Relaxed structures: In0.5Ga0.5As/In0.9375Ga0.0625As0.125P0.875 on InP(001)

Each layer is strained to the substrate's lattice, and an alloy is one quasirandom cell.

A superlattice of the two layers (As27Ga14In34P21), relaxed in r2SCAN:
96
Lattice="8.3226 0 0 0 8.3226 0 0 0 35.1788" pbc="T T T"
Ga 8.266 4.206 0.637
Ga 4.216 4.192 0.655
Ga 4.212 8.288 0.657
In 8.281 8.29 0.684
As 2.078 4.196 1.926
As 6.241 4.242 2.082
As 2.2 8.307 2.051
As 6.128 8.236 2.189
In 2.127 2.132 3.547
In 6.208 2.114 3.622
In 2.118 6.206 3.591
Ga 6.199 6.202 3.573
As 8.21 6.241 4.98
As 0.026 2.074 5.099
As 4.272 6.139 5.104
As 4.147 2.192 5.22
Ga 4.201 4.203 6.621
In 8.291 4.197 6.61
In 4.195 8.292 6.624
In 8.283 8.28 6.62
As 2.188 4.27 8.028
As 6.14 4.164 8.139
As 2.078 8.212 8.147
As 6.238 0.008 8.258
In 2.116 2.115 9.541
Ga 2.121 6.202 9.536
Ga 6.201 2.123 9.566
Ga 6.209 6.21 9.551
As 0.007 6.133 10.848
As 8.22 2.195 10.951
As 4.161 6.237 10.97
As 4.261 2.079 11.072
In 8.293 8.292 12.347
Ga 4.184 4.19 12.384
Ga 8.291 4.199 12.362
Ga 4.199 8.287 12.394
As 2.072 4.151 13.693
As 2.172 0.016 13.769
As 6.242 4.267 13.776
As 6.159 8.216 13.874
In 2.099 2.104 15.344
In 6.227 2.112 15.287
In 2.095 6.223 15.29
Ga 6.222 6.208 15.293
As 8.217 6.226 16.728
As 4.262 6.204 16.767
As 4.194 2.109 16.907
As 8.294 2.09 16.87
In 8.276 4.207 18.404
In 4.252 8.271 18.369
In 8.231 8.271 18.36
In 4.205 4.207 18.454
P 2.067 4.184 19.835
As 2.077 8.301 19.811
P 6.255 4.269 19.975
P 6.245 8.21 19.964
In 2.076 2.115 21.316
In 6.246 2.076 21.33
Ga 6.248 6.239 21.344
In 2.071 6.209 21.357
P 4.263 6.236 22.699
P 8.217 6.237 22.725
P 0.004 2.083 22.792
P 4.157 2.085 22.783
In 4.18 4.186 24.221
In 8.302 4.176 24.24
In 4.176 8.296 24.212
In 8.307 8.306 24.231
P 2.088 4.179 25.691
P 6.233 4.168 25.715
P 2.087 8.303 25.685
P 6.234 8.314 25.71
In 2.119 2.076 27.161
In 6.204 2.082 27.159
In 2.08 6.245 27.191
In 6.241 6.238 27.19
P 4.176 2.078 28.683
As 8.308 2.085 28.696
P 4.164 6.244 28.656
P 8.319 6.234 28.664
In 4.177 4.178 30.141
In 4.216 8.304 30.149
In 8.304 4.219 30.216
In 8.262 8.262 30.19
P 2.107 4.159 31.617
As 2.088 0.011 31.662
P 6.21 4.268 31.686
P 6.229 8.213 31.73
In 6.226 2.099 33.07
In 2.108 6.187 33.128
Ga 6.213 6.218 33.082
In 2.102 2.145 33.164
P 8.207 6.149 34.429
P 4.275 6.234 34.516
P 4.203 2.085 34.625
P 8.289 2.186 34.556
